Relaxed crystal structures

InGaP2 (P-42c), relaxed in r2SCAN:
{"group": "P-42c", "cell": {"a": 5.689, "c": 11.295}, "sites": [["In", "2e", 0, 0, 0], ["Ga", "2f", 0.5, 0.5, 0], ["In", "2b", 0.5, 0, 0.25], ["Ga", "2d", 0, 0.5, 0.25], ["P", "8n", 0.2472, 0.2741, 0.1249]]}

InGaP2 (I-42d), relaxed in r2SCAN:
{"group": "I-42d", "cell": {"a": 5.688, "c": 33.904}, "sites": [["In", "4a", 0, 0, 0], ["In", "8c", 0, 0, 0.168], ["Ga", "4b", 0, 0, 0.5], ["Ga", "8c", 0, 0, 0.3343], ["P", "8d", 0.2668, 0.25, 0.125], ["P", "16e", 0.2769, 0.755, 0.0416]]}

InGaP2 (P-42c), no spin, relaxed in r2SCAN:
{"group": "P-42c", "cell": {"a": 5.691, "c": 22.614}, "sites": [["In", "2e", 0, 0, 0], ["In", "2a", 0, 0, 0.25], ["In", "4m", 0, 0.5, 0.8769], ["Ga", "2f", 0.5, 0.5, 0], ["Ga", "2c", 0.5, 0.5, 0.25], ["Ga", "4m", 0, 0.5, 0.1263], ["P", "8n", 0.2449, 0.2763, 0.0623], ["P", "8n", 0.7482, 0.2695, 0.1874]]}

In4Ga5P9 (I-4m2), relaxed in r2SCAN:
{"group": "I-4m2", "cell": {"a": 12.005, "c": 5.646}, "sites": [["Ga", "2a", 0, 0, 0], ["Ga", "8g", 0.3352, 0.3352, 0], ["In", "8i", 0.3272, 0, 0.9992], ["P", "8i", 0.158, 0, 0.2629], ["P", "2d", 0, 0.5, 0.75], ["P", "8h", 0.1756, 0.6756, 0.25]]}

Zn3Al2P4 (P-42c), relaxed in r2SCAN:
{"group": "P-42c", "cell": {"a": 5.584, "c": 10.974}, "sites": [["Zn", "2e", 0, 0, 0], ["Zn", "2a", 0, 0, 0.25], ["Zn", "2b", 0.5, 0, 0.25], ["Al", "2f", 0.5, 0.5, 0], ["Al", "2d", 0, 0.5, 0.25], ["P", "8n", 0.2489, 0.2559, 0.1246]]}

Mg3In2P4 (P-42c), relaxed in r2SCAN:
{"group": "P-42c", "cell": {"a": 5.969, "c": 11.926}, "sites": [["Mg", "2e", 0, 0, 0], ["Mg", "2a", 0, 0, 0.25], ["Mg", "2b", 0.5, 0, 0.25], ["In", "2f", 0.5, 0.5, 0], ["In", "2d", 0, 0.5, 0.25], ["P", "8n", 0.2465, 0.2439, 0.1261]]}

Li3AlP2 (Cmce), relaxed in r2SCAN:
{"group": "Cmce", "cell": {"a": 11.493, "b": 11.72, "c": 5.807}, "sites": [["Al", "8d", 0.1316, 0, 0], ["Li", "8d", 0.3842, 0, 0], ["Li", "16g", 0.1237, 0.2576, -0.0217], ["P", "8e", 0.25, 0.8844, 0.25], ["P", "8f", 0, 0.1179, 0.2114]]}

In2GaAlP4 (P-42c), relaxed in r2SCAN:
{"group": "P-42c", "cell": {"a": 5.687, "c": 11.314}, "sites": [["In", "2e", 0, 0, 0], ["Al", "2f", 0.5, 0.5, 0], ["In", "2b", 0.5, 0, 0.25], ["Ga", "2d", 0, 0.5, 0.25], ["P", "8n", 0.2475, 0.2747, 0.1247]]}
